Relaxed structures: C2/m TaAs2(100) on Pnma GeSe(100)

4 cells of TaAs2(100) on 6 of GeSe(100), with [001] along [010]; the film is strained by +0.7% and −2.7% in the plane and +0.8% along its normal. The learned potential PET-MAD placed the film on the substrate, for up to three pairs of terminations. DFT then relaxed up to 6 Å on each side of the interface, with the rest of the substrate held and the rest of the film rigid, and the same atoms of each slab alone.

The strained slab of C2/m TaAs2(100) alone (48 As and 24 Ta atoms), relaxed in r2SCAN+rVV10:
72
Lattice="7.5709 0 0 0 13.7133 0 0 0 24" pbc="T T F"
As 4.387 1.605 6.477
As 4.387 5.033 6.477
As 4.387 8.461 6.477
As 4.387 11.889 6.477
As 0.03 3.318 6.913
As 0.03 6.746 6.913
As 0.03 10.174 6.913
As 0.03 13.603 6.913
Ta 2.707 3.318 7.289
Ta 2.707 6.746 7.289
Ta 2.707 10.175 7.289
Ta 2.707 13.603 7.289
Ta 6.385 1.604 8.623
Ta 6.385 5.032 8.623
Ta 6.385 8.46 8.623
Ta 6.385 11.889 8.623
As 1.404 1.604 8.809
As 1.404 5.032 8.809
As 1.404 8.461 8.809
As 1.404 11.889 8.809
As 4.418 3.318 9.226
As 4.418 6.746 9.226
As 4.418 10.175 9.226
As 4.418 13.603 9.226
As 6.913 3.318 10.689
As 6.913 6.746 10.689
As 6.913 10.175 10.689
As 6.913 13.603 10.689
As 2.266 1.603 11.124
As 2.266 5.032 11.124
As 2.266 8.46 11.124
As 2.266 11.888 11.124
Ta 4.901 1.604 11.256
Ta 4.901 5.032 11.256
Ta 4.901 8.461 11.256
Ta 4.901 11.889 11.256
Ta 1.092 3.317 12.762
Ta 1.092 6.745 12.762
Ta 1.092 10.173 12.762
Ta 1.092 13.602 12.762
As 3.718 3.319 12.879
As 3.718 6.748 12.879
As 3.718 10.176 12.879
As 3.718 13.604 12.879
As 6.651 1.604 13.34
As 6.651 5.032 13.34
As 6.651 8.46 13.34
As 6.651 11.889 13.34
As 1.593 1.603 14.778
As 1.593 5.031 14.778
As 1.593 8.459 14.778
As 1.593 11.888 14.778
As 4.543 3.323 15.173
As 4.543 6.751 15.173
As 4.543 10.179 15.173
As 4.543 13.608 15.173
Ta 7.15 3.318 15.411
Ta 7.15 6.746 15.411
Ta 7.15 10.175 15.411
Ta 7.15 13.603 15.411
Ta 3.325 1.608 16.725
Ta 3.325 5.036 16.725
Ta 3.325 8.465 16.725
Ta 3.325 11.893 16.725
As 5.962 1.605 17.062
As 5.962 5.034 17.062
As 5.962 8.462 17.062
As 5.962 11.89 17.062
As 1.538 3.324 17.362
As 1.538 6.752 17.362
As 1.538 10.181 17.362
As 1.538 13.609 17.362
